Relaxed crystal structures

GaAlO2 (R-3m), relaxed in r2SCAN:
{"group": "R-3m", "cell": {"a": 2.801, "c": 18.183}, "sites": [["Ga", "3a", 0, 0, 0], ["Al", "3b", 0, 0, 0.5], ["O", "6c", 0, 0, 0.1128]]}

GaAl3O6 (P-1), relaxed in r2SCAN:
{"group": "P-1", "cell": {"a": 5.67, "b": 5.864, "c": 6.13, "alpha": 76.17, "beta": 76.28, "gamma": 89.99}, "sites": [["Ga", "2i", 0.2041, 0.2051, 0.181], ["Al", "2i", 0.2035, 0.7043, 0.1822], ["Al", "2i", 0.3173, 0.0799, 0.6822], ["Al", "2i", 0.3179, 0.579, 0.6813], ["O", "2i", 0.1093, 0.3299, 0.6803], ["O", "2i", 0.1165, 0.8329, 0.6678], ["O", "2i", 0.2577, 0.5078, 0.003], ["O", "2i", 0.2586, 0.9907, 0.0034], ["O", "2i", 0.433, 0.6613, 0.3453], ["O", "2i", 0.4389, 0.1643, 0.3518]]}

Ga3AlO6 (P-1), relaxed in r2SCAN:
{"group": "P-1", "cell": {"a": 6.001, "b": 6.244, "c": 6.498, "alpha": 71.31, "beta": 62.51, "gamma": 76.06}, "sites": [["Ga", "2i", 0.0764, 0.3186, 0.1892], ["Ga", "2i", 0.1054, 0.1787, 0.7049], ["Ga", "2i", 0.401, 0.8149, 0.2957], ["Al", "2i", 0.4206, 0.6808, 0.8207], ["O", "2i", 0.0618, 0.6551, 0.0613], ["O", "2i", 0.1294, 0.9929, 0.248], ["O", "2i", 0.2335, 0.3286, 0.3884], ["O", "2i", 0.2851, 0.6709, 0.6145], ["O", "2i", 0.3706, 0.998, 0.7633], ["O", "2i", 0.4497, 0.352, 0.9365]]}
